Relaxed surfaces of Hf3Zr6N (Cmc21)

Miller indices refer to the conventional cell with roughly a = 9.7 Å, b = 16.9 Å, c = 5.2 Å. A slab's termination, or an adsorbate's site, needn't be the most stable one. Unless it was free, the lattice is the bulk crystal's, which may come from another functional.

A (100) slab (12 Hf, 4 N and 24 Zr atoms), relaxed in RPBE:
40
Lattice="5.1928 0 0 0 17.0414 0 0 0 23.1368" pbc="T T F"
Zr 0.027 1.079 7.649
Zr 2.671 4.603 7.597
Zr 0.074 12.438 7.597
Zr 2.623 15.963 7.649
Hf 5.123 6.79 7.651
Hf 2.526 10.251 7.651
N 3.908 5.695 9.026
N 1.312 11.346 9.026
Zr 0.063 3.814 9.126
Zr 2.659 13.228 9.126
Hf 2.619 1.898 9.155
Zr 2.521 7.541 9.181
Zr 5.118 9.5 9.181
Hf 0.023 15.144 9.155
Zr 5.165 0.963 10.748
Zr 2.655 4.728 10.722
Hf 5.141 6.615 10.746
Hf 2.545 10.427 10.746
Zr 0.058 12.314 10.722
Zr 2.569 16.078 10.748
Hf 2.545 1.906 12.391
Zr 0.058 3.793 12.415
Zr 2.569 7.558 12.389
Zr 5.165 9.484 12.389
Zr 2.655 13.248 12.415
Hf 5.141 15.135 12.391
Zr 5.118 0.979 13.956
Zr 2.659 4.707 14.011
Hf 0.023 6.623 13.982
Hf 2.619 10.418 13.982
Zr 0.063 12.335 14.011
Zr 2.521 16.062 13.956
N 1.312 2.825 14.111
N 3.908 14.216 14.111
Hf 2.526 1.731 15.486
Zr 0.074 3.918 15.54
Zr 2.623 7.442 15.488
Zr 0.027 9.6 15.488
Zr 2.671 13.124 15.54
Hf 5.123 15.311 15.486

A (100) slab with F added as an adsorbate (1 F, 24 Hf, 8 N and 48 Zr atoms), relaxed in RPBE with the first 40 atoms held:
81
Lattice="10.3857 0 0 0 17.0414 0 0 0 23.1368" pbc="T T F"
Zr 2.671 4.603 6.347
Zr 7.864 4.603 6.347
Zr 0.074 12.438 6.347
Zr 5.267 12.438 6.347
Zr 0.027 1.079 6.399
Zr 5.22 1.079 6.399
Hf 5.123 6.79 6.401
Hf 10.315 6.79 6.401
Hf 2.526 10.251 6.401
Hf 7.719 10.251 6.401
Zr 2.623 15.963 6.399
Zr 7.816 15.963 6.399
N 3.908 5.695 7.776
N 9.101 5.695 7.776
N 1.312 11.346 7.776
N 6.504 11.346 7.776
Hf 2.619 1.898 7.905
Hf 7.812 1.898 7.905
Zr 0.063 3.814 7.876
Zr 5.256 3.814 7.876
Zr 2.521 7.541 7.931
Zr 7.714 7.541 7.931
Zr 5.118 9.5 7.931
Zr 10.311 9.5 7.931
Zr 2.659 13.228 7.876
Zr 7.852 13.228 7.876
Hf 0.023 15.144 7.905
Hf 5.216 15.144 7.905
Zr 5.165 0.963 9.498
Zr 10.358 0.963 9.498
Zr 2.655 4.728 9.472
Zr 7.847 4.728 9.472
Hf 5.141 6.615 9.496
Hf 10.334 6.615 9.496
Hf 2.545 10.427 9.496
Hf 7.738 10.427 9.496
Zr 0.058 12.314 9.472
Zr 5.251 12.314 9.472
Zr 2.569 16.078 9.498
Zr 7.762 16.078 9.498
Hf 2.543 1.907 11.136
Hf 7.74 1.9 11.145
Zr 2.567 7.561 11.136
Zr 7.764 7.556 11.135
Zr 5.161 9.476 11.133
Zr 10.356 9.488 11.139
Zr 7.84 13.246 11.145
Hf 5.146 15.139 11.145
Zr 0.059 3.799 11.161
Zr 5.254 3.793 11.163
Zr 2.645 13.26 11.165
Hf 10.328 15.13 11.181
Zr 5.123 0.984 12.715
Zr 10.318 1.016 12.732
Hf 0.027 6.632 12.735
Hf 5.221 6.631 12.728
Hf 2.613 10.415 12.733
Hf 7.806 10.403 12.726
Zr 5.249 12.326 12.744
Zr 2.535 16.067 12.706
Zr 7.728 16.056 12.711
Zr 2.67 4.715 12.753
Zr 7.859 4.708 12.761
Zr 0.056 12.339 12.779
N 3.91 14.211 12.846
N 1.327 2.845 12.851
N 6.511 2.83 12.859
N 9.08 14.208 12.877
Hf 7.72 1.741 14.242
Hf 2.538 1.753 14.235
Zr 2.631 7.443 14.239
Zr 7.818 7.441 14.239
Zr 0.02 9.597 14.245
Zr 5.215 9.605 14.236
Hf 5.13 15.296 14.23
Zr 0.09 3.932 14.289
Zr 5.271 3.924 14.289
Zr 2.686 13.117 14.283
Zr 7.832 13.106 14.266
Hf 10.308 15.256 14.433
F 10.36 15.593 16.356

A (100) slab with F added as an adsorbate (1 F, 24 Hf, 8 N and 48 Zr atoms), relaxed in RPBE with the first 40 atoms held:
81
Lattice="10.3857 0 0 0 17.0414 0 0 0 23.1368" pbc="T T F"
Zr 2.671 4.603 6.347
Zr 7.864 4.603 6.347
Zr 0.074 12.438 6.347
Zr 5.267 12.438 6.347
Zr 0.027 1.079 6.399
Zr 5.22 1.079 6.399
Hf 5.123 6.79 6.401
Hf 10.315 6.79 6.401
Hf 2.526 10.251 6.401
Hf 7.719 10.251 6.401
Zr 2.623 15.963 6.399
Zr 7.816 15.963 6.399
N 3.908 5.695 7.776
N 9.101 5.695 7.776
N 1.312 11.346 7.776
N 6.504 11.346 7.776
Hf 2.619 1.898 7.905
Hf 7.812 1.898 7.905
Zr 0.063 3.814 7.876
Zr 5.256 3.814 7.876
Zr 2.521 7.541 7.931
Zr 7.714 7.541 7.931
Zr 5.118 9.5 7.931
Zr 10.311 9.5 7.931
Zr 2.659 13.228 7.876
Zr 7.852 13.228 7.876
Hf 0.023 15.144 7.905
Hf 5.216 15.144 7.905
Zr 5.165 0.963 9.498
Zr 10.358 0.963 9.498
Zr 2.655 4.728 9.472
Zr 7.847 4.728 9.472
Hf 5.141 6.615 9.496
Hf 10.334 6.615 9.496
Hf 2.545 10.427 9.496
Hf 7.738 10.427 9.496
Zr 0.058 12.314 9.472
Zr 5.251 12.314 9.472
Zr 2.569 16.078 9.498
Zr 7.762 16.078 9.498
Hf 7.742 1.912 11.14
Zr 2.567 7.564 11.135
Zr 7.767 7.561 11.135
Zr 5.164 9.484 11.134
Zr 10.358 9.487 11.14
Hf 5.132 15.134 11.142
Hf 10.334 15.134 11.143
Hf 2.555 1.91 11.16
Zr 0.046 3.792 11.188
Zr 5.243 3.782 11.161
Zr 2.653 13.245 11.167
Zr 7.845 13.246 11.164
Zr 5.141 0.965 12.704
Zr 10.313 0.954 12.666
Zr 2.656 4.746 12.729
Hf 5.219 6.637 12.724
Hf 2.62 10.414 12.733
Hf 7.812 10.411 12.73
Zr 2.528 16.038 12.74
Zr 7.714 16.056 12.704
Zr 7.833 4.723 12.751
Hf 0.017 6.65 12.754
Zr 0.065 12.331 12.764
Zr 5.26 12.331 12.763
N 1.31 2.83 12.894
N 6.509 2.827 12.851
N 3.915 14.204 12.86
N 9.101 14.208 12.858
Hf 7.751 1.733 14.214
Zr 7.823 7.429 14.248
Zr 2.64 7.453 14.242
Zr 0.023 9.602 14.243
Zr 5.221 9.588 14.238
Hf 5.128 15.303 14.24
Hf 10.302 15.31 14.235
Hf 2.544 1.855 14.325
Zr 5.254 3.922 14.265
Zr 2.679 13.111 14.293
Zr 7.865 13.119 14.289
Zr 0.063 3.827 14.364
F 1.372 2.722 15.884

A (100) slab with F added as an adsorbate (1 F, 24 Hf, 8 N and 48 Zr atoms), relaxed in RPBE with the first 40 atoms held:
81
Lattice="10.3857 0 0 0 17.0414 0 0 0 23.1368" pbc="T T F"
Zr 2.671 4.603 6.347
Zr 7.864 4.603 6.347
Zr 0.074 12.438 6.347
Zr 5.267 12.438 6.347
Zr 0.027 1.079 6.399
Zr 5.22 1.079 6.399
Hf 5.123 6.79 6.401
Hf 10.315 6.79 6.401
Hf 2.526 10.251 6.401
Hf 7.719 10.251 6.401
Zr 2.623 15.963 6.399
Zr 7.816 15.963 6.399
N 3.908 5.695 7.776
N 9.101 5.695 7.776
N 1.312 11.346 7.776
N 6.504 11.346 7.776
Hf 2.619 1.898 7.905
Hf 7.812 1.898 7.905
Zr 0.063 3.814 7.876
Zr 5.256 3.814 7.876
Zr 2.521 7.541 7.931
Zr 7.714 7.541 7.931
Zr 5.118 9.5 7.931
Zr 10.311 9.5 7.931
Zr 2.659 13.228 7.876
Zr 7.852 13.228 7.876
Hf 0.023 15.144 7.905
Hf 5.216 15.144 7.905
Zr 5.165 0.963 9.498
Zr 10.358 0.963 9.498
Zr 2.655 4.728 9.472
Zr 7.847 4.728 9.472
Hf 5.141 6.615 9.496
Hf 10.334 6.615 9.496
Hf 2.545 10.427 9.496
Hf 7.738 10.427 9.496
Zr 0.058 12.314 9.472
Zr 5.251 12.314 9.472
Zr 2.569 16.078 9.498
Zr 7.762 16.078 9.498
Hf 2.548 1.91 11.144
Hf 7.742 1.902 11.139
Zr 2.557 7.559 11.143
Zr 7.761 7.557 11.137
Zr 5.176 9.484 11.149
Zr 10.356 9.487 11.137
Hf 5.14 15.136 11.144
Hf 10.332 15.134 11.141
Zr 0.072 3.805 11.167
Zr 5.257 3.795 11.166
Zr 2.656 13.246 11.166
Zr 7.838 13.237 11.169
Zr 5.117 0.978 12.704
Zr 10.31 0.985 12.706
Hf 0.032 6.633 12.744
Hf 5.231 6.609 12.709
Hf 2.61 10.431 12.71
Hf 7.807 10.41 12.739
Zr 2.516 16.067 12.699
Zr 7.708 16.056 12.707
Zr 2.668 4.696 12.793
Zr 7.867 4.7 12.756
Zr 0.052 12.338 12.754
Zr 5.249 12.356 12.81
N 1.317 2.827 12.863
N 6.513 2.82 12.857
N 3.9 14.226 12.864
N 9.093 14.214 12.86
Hf 2.527 1.722 14.238
Hf 7.718 1.727 14.236
Zr 7.829 7.42 14.221
Zr 0.028 9.609 14.217
Hf 5.112 15.326 14.241
Hf 10.309 15.31 14.234
Zr 0.079 3.915 14.294
Zr 5.284 3.911 14.292
Zr 2.641 13.146 14.287
Zr 7.86 13.117 14.299
Zr 2.683 7.583 14.358
Zr 5.205 9.446 14.359
F 3.927 8.534 15.894
